Relaxed structures from a DFT study of XeF2 adsorbed on bare Co(0001)

They can include metastable forms and reference structures, such as a clean host or a free molecule. Learned potentials proposed many of the starting structures, and made any amorphous part.

A slab (64 Co, 2 F and 1 Xe atoms, net moment 116.5 μB), relaxed in r2SCAN+rVV10 with the first 32 atoms held:
67
Lattice="9.8533 0 0 -4.9267 8.5332 0 0 0 27" pbc="T T F"
Co 0 1.422 5
Co 2.463 1.422 5
Co 4.927 1.422 5
Co 7.39 1.422 5
Co -1.232 3.555 5
Co 1.232 3.555 5
Co 3.695 3.555 5
Co 6.158 3.555 5
Co -2.463 5.689 5
Co 0 5.689 5
Co 2.463 5.689 5
Co 4.927 5.689 5
Co -3.695 7.822 5
Co -1.232 7.822 5
Co 1.232 7.822 5
Co 3.695 7.822 5
Co 1.232 0.711 7.001
Co 3.695 0.711 7.001
Co 6.158 0.711 7.001
Co 8.622 0.711 7.001
Co 0 2.844 7.001
Co 2.463 2.844 7.001
Co 4.927 2.844 7.001
Co 7.39 2.844 7.001
Co -1.232 4.978 7.001
Co 1.232 4.978 7.001
Co 3.695 4.978 7.001
Co 6.158 4.978 7.001
Co -2.463 7.111 7.001
Co 0 7.111 7.001
Co 2.463 7.111 7.001
Co 4.927 7.111 7.001
Co 2.415 1.443 9.045
Co 4.893 1.446 9.036
Co 1.191 3.564 9.044
Co 6.132 3.567 9.043
Co -2.506 5.706 9.032
Co -0.034 5.708 9.047
Co 2.432 5.711 9.034
Co 4.888 5.721 9.045
Co -1.269 7.845 9.048
Co 1.196 7.843 9.027
Co -0.043 1.438 9.143
Co 7.366 1.438 9.104
Co -1.272 3.572 9.08
Co 3.658 3.576 9.053
Co -3.737 7.841 9.082
Co 3.661 7.855 9.105
Co 1.252 0.699 11.034
Co 3.668 0.731 10.956
Co 6.108 0.706 10.963
Co -0.032 2.919 11.034
Co 2.422 2.854 10.988
Co 4.907 2.862 10.965
Co -1.266 5.039 10.957
Co 1.208 4.992 10.957
Co 3.67 5.004 10.966
Co 6.12 4.991 10.954
Co -2.458 7.101 10.958
Co -0.017 7.133 10.974
Co 2.403 7.12 10.965
Co 7.34 2.854 11.072
Co 4.876 7.114 11.075
Co 8.556 0.705 11.274
F -1.23 2.317 12.549
F -4.795 8.503 12.55
Xe 2.255 2.717 14.282

A slab (64 Co, 2 F and 1 Xe atoms, net moment 116.2 μB), relaxed in r2SCAN+rVV10 with the first 32 atoms held:
67
Lattice="9.8533 0 0 -4.9267 8.5332 0 0 0 27" pbc="T T F"
Co 0 1.422 5
Co 2.463 1.422 5
Co 4.927 1.422 5
Co 7.39 1.422 5
Co -1.232 3.555 5
Co 1.232 3.555 5
Co 3.695 3.555 5
Co 6.158 3.555 5
Co -2.463 5.689 5
Co 0 5.689 5
Co 2.463 5.689 5
Co 4.927 5.689 5
Co -3.695 7.822 5
Co -1.232 7.822 5
Co 1.232 7.822 5
Co 3.695 7.822 5
Co 1.232 0.711 7.001
Co 3.695 0.711 7.001
Co 6.158 0.711 7.001
Co 8.622 0.711 7.001
Co 0 2.844 7.001
Co 2.463 2.844 7.001
Co 4.927 2.844 7.001
Co 7.39 2.844 7.001
Co -1.232 4.978 7.001
Co 1.232 4.978 7.001
Co 3.695 4.978 7.001
Co 6.158 4.978 7.001
Co -2.463 7.111 7.001
Co 0 7.111 7.001
Co 2.463 7.111 7.001
Co 4.927 7.111 7.001
Co 3.653 3.574 9.041
Co 6.12 3.576 9.037
Co -2.502 5.708 9.049
Co -0.035 5.71 9.034
Co 2.427 5.72 9.045
Co 4.89 5.708 9.038
Co -1.267 7.849 9.046
Co -3.737 7.853 9.05
Co -0.041 1.439 9.086
Co 2.42 1.44 9.07
Co 4.896 1.432 9.05
Co 7.361 1.438 9.099
Co -1.259 3.566 9.054
Co 1.188 3.566 9.062
Co 1.2 7.84 9.104
Co 3.658 7.847 9.11
Co 1.23 0.702 11.037
Co 3.67 0.726 10.989
Co 2.463 2.887 10.964
Co 4.897 2.852 10.961
Co 7.332 2.92 10.958
Co -1.26 4.991 10.966
Co 1.207 5 10.959
Co 3.65 5.002 10.967
Co 6.126 4.993 10.977
Co -2.499 7.118 10.959
Co -0.071 7.095 10.96
Co 4.932 7.072 10.96
Co 6.125 0.747 11.06
Co 8.546 0.706 11.119
Co -0.035 2.904 11.055
Co 2.44 7.108 11.101
F 0.043 1.47 12.481
F 2.308 8.494 12.563
Xe 3.605 0.561 14.279

A slab (64 Co, 2 F and 1 Xe atoms, net moment 105.2 μB), relaxed in rev-vdW-DF2 with the first 32 atoms held:
67
Lattice="9.8918 0 0 -4.9459 8.5665 0 0 0 27.1053" pbc="T T F"
Co 0 1.428 5.019
Co 2.473 1.428 5.019
Co 4.946 1.428 5.019
Co 7.419 1.428 5.019
Co -1.237 3.569 5.019
Co 1.237 3.569 5.019
Co 3.709 3.569 5.019
Co 6.182 3.569 5.019
Co -2.473 5.711 5.019
Co 0 5.711 5.019
Co 2.473 5.711 5.019
Co 4.946 5.711 5.019
Co -3.709 7.853 5.019
Co -1.237 7.853 5.019
Co 1.237 7.853 5.019
Co 3.709 7.853 5.019
Co 1.237 0.714 7.028
Co 3.709 0.714 7.028
Co 6.182 0.714 7.028
Co 8.656 0.714 7.028
Co 0 2.855 7.028
Co 2.473 2.855 7.028
Co 4.946 2.855 7.028
Co 7.419 2.855 7.028
Co -1.237 4.997 7.028
Co 1.237 4.997 7.028
Co 3.709 4.997 7.028
Co 6.182 4.997 7.028
Co -2.473 7.139 7.028
Co 0 7.139 7.028
Co 2.473 7.139 7.028
Co 4.946 7.139 7.028
Co 0.004 1.415 9.07
Co 2.48 1.42 9.054
Co 4.954 1.423 9.055
Co 7.432 1.42 9.068
Co -1.23 3.564 9.057
Co 1.246 3.574 9.063
Co 3.718 3.573 9.068
Co 6.19 3.564 9.056
Co -2.465 5.707 9.056
Co 0.014 5.703 9.07
Co 2.483 5.714 9.108
Co 4.945 5.712 9.091
Co -3.709 7.847 9.074
Co -1.228 7.848 9.054
Co 1.256 7.841 9.086
Co 3.711 7.841 9.106
Co 1.275 0.73 11.006
Co 3.727 0.706 10.995
Co 6.159 0.732 10.994
Co 8.659 0.767 11.047
Co 2.482 2.82 10.979
Co -0.003 2.859 10.985
Co 4.962 2.851 10.997
Co 7.422 2.859 11.001
Co -1.238 4.992 11.001
Co 6.197 4.988 11
Co -2.459 7.123 10.995
Co -0.027 7.15 10.994
Co 3.757 4.936 11.066
Co 1.193 4.963 11.052
Co 5.019 7.126 11.061
Co 2.425 7.164 11.136
F 2.46 5.557 12.509
F 3.829 7.938 12.508
Xe 1.464 0.99 14.335

A slab (64 Co, 2 F and 1 Xe atoms, net moment 106.9 μB), relaxed in vdW-DF2 with the first 32 atoms held:
67
Lattice="10.2031 0 0 -5.1016 8.8362 0 0 0 27.9585" pbc="T T F"
Co 0 1.472 5.178
Co 2.55 1.472 5.178
Co 5.102 1.472 5.178
Co 7.652 1.472 5.178
Co -1.276 3.681 5.178
Co 1.276 3.681 5.178
Co 3.826 3.681 5.178
Co 6.377 3.681 5.178
Co -2.55 5.891 5.178
Co 0 5.891 5.178
Co 2.55 5.891 5.178
Co 5.102 5.891 5.178
Co -3.826 8.1 5.178
Co -1.276 8.1 5.178
Co 1.276 8.1 5.178
Co 3.826 8.1 5.178
Co 1.276 0.736 7.249
Co 3.826 0.736 7.249
Co 6.377 0.736 7.249
Co 8.928 0.736 7.249
Co 0 2.945 7.249
Co 2.55 2.945 7.249
Co 5.102 2.945 7.249
Co 7.652 2.945 7.249
Co -1.276 5.155 7.249
Co 1.276 5.155 7.249
Co 3.826 5.155 7.249
Co 6.377 5.155 7.249
Co -2.55 7.363 7.249
Co 0 7.363 7.249
Co 2.55 7.363 7.249
Co 5.102 7.363 7.249
Co 2.565 1.463 9.335
Co 5.113 1.465 9.34
Co -1.265 3.675 9.34
Co 6.388 3.674 9.34
Co -2.539 5.885 9.339
Co -1.263 8.093 9.339
Co 0.006 1.455 9.354
Co 7.67 1.46 9.358
Co 1.292 3.686 9.351
Co 3.838 3.686 9.358
Co 0.02 5.881 9.359
Co 2.567 5.894 9.407
Co 5.101 5.891 9.388
Co -3.824 8.088 9.361
Co 1.302 8.084 9.378
Co 3.831 8.084 9.405
Co 3.847 0.725 11.34
Co 1.327 0.753 11.334
Co 6.35 0.757 11.337
Co 0.004 2.944 11.325
Co 2.564 2.895 11.323
Co 5.126 2.936 11.34
Co 7.66 2.949 11.343
Co -1.275 5.145 11.343
Co 6.402 5.139 11.342
Co -2.53 7.344 11.338
Co -0.032 7.376 11.337
Co 8.939 0.816 11.4
Co 1.212 5.101 11.405
Co 3.901 5.069 11.426
Co 5.211 7.34 11.422
Co 2.479 7.404 11.496
F 2.543 5.731 12.861
F 3.964 8.187 12.861
Xe 1.345 0.961 15.102

The free adsorbate (2 F and 1 Xe atoms), relaxed in rev-vdW-DF2:
3
pbc="F F F"
Xe 0 0 0
F -1.201 1.567 0.411
F 1.201 -1.567 -0.411

The free adsorbate (2 F and 1 Xe atoms), relaxed in vdW-DF2:
3
pbc="F F F"
Xe 0 0 0
F -1.229 1.604 0.421
F 1.229 -1.604 -0.421
